Relaxed structures: Pm-3m TaIr3(100) on P4/nmm SnO(001)

1 cell of TaIr3(100) on 1 of SnO(001), with [001] along [100]; the film is strained by −2.3% and −2.3% in the plane and +1.7% along its normal. The learned potential PET-MAD placed the film on the substrate, for up to three pairs of terminations. DFT then relaxed up to 6 Å on each side of the interface, with the rest of the substrate held and the rest of the film rigid, and the same atoms of each slab alone.

The strained slab of Pm-3m TaIr3(100) alone (9 Ir and 3 Ta atoms), relaxed in r2SCAN+rVV10:
12
Lattice="3.7972 0 0 0 3.7972 0 0 0 23.04" pbc="T T F"
Ta 0.004 1.881 6.601
Ir 1.903 3.779 6.664
Ir 1.902 1.88 8.573
Ir 0.004 3.779 8.573
Ta 0.004 1.88 10.56
Ir 1.903 3.779 10.575
Ir 1.902 1.881 12.533
Ir 0.004 3.778 12.534
Ir 1.902 3.779 14.528
Ta 0.004 1.88 14.558
Ir 1.905 1.879 16.402
Ir 0.006 3.78 16.401

The interface (9 Ir, 10 O, 10 Sn and 3 Ta atoms), relaxed in r2SCAN+rVV10:
32
Lattice="3.7972 0 0 0 3.7972 0 0 0 48" pbc="T T F"
Sn 3.792 1.901 7.211
O 3.792 0.004 8.373
O 1.893 1.902 8.373
Sn 1.894 0.003 9.526
Sn 0 1.899 12.117
O 0 0 13.269
O 1.899 1.899 13.269
Sn 1.899 0 14.42
Sn 0 1.899 16.888
O 0 0 18.039
O 1.899 1.899 18.039
Sn 1.899 0 19.191
Sn 0 1.899 21.658
O 0 0 22.81
O 1.899 1.899 22.81
Sn 1.899 0 23.962
Sn 0.004 1.895 26.548
O 1.902 1.895 27.688
O 0.004 3.793 27.688
Sn 1.901 3.791 28.878
Ir 1.896 1.885 30.955
Ir 3.796 3.781 30.956
Ta 3.795 1.883 32.812
Ir 1.897 3.782 32.9
Ir 1.897 1.883 34.877
Ir 3.795 3.782 34.877
Ta 3.796 1.883 36.808
Ir 1.895 3.781 36.846
Ir 1.898 1.883 38.827
Ir 0 3.779 38.827
Ta 0.003 1.882 40.779
Ir 1.899 3.778 40.75

The strained slab of Pm-3m TaIr3(100) alone (9 Ir and 3 Ta atoms), relaxed in r2SCAN+rVV10:
12
Lattice="3.7972 0 0 0 3.7972 0 0 0 23.04" pbc="T T F"
Ir 1.895 1.882 6.593
Ir 3.794 3.78 6.593
Ta 3.794 1.881 8.43
Ir 1.895 3.78 8.53
Ir 1.895 1.882 10.489
Ir 3.794 3.78 10.489
Ta 3.795 1.882 12.434
Ir 1.894 3.78 12.472
Ir 1.896 1.882 14.453
Ir 3.796 3.778 14.453
Ta 0.001 1.881 16.405
Ir 1.898 3.776 16.376
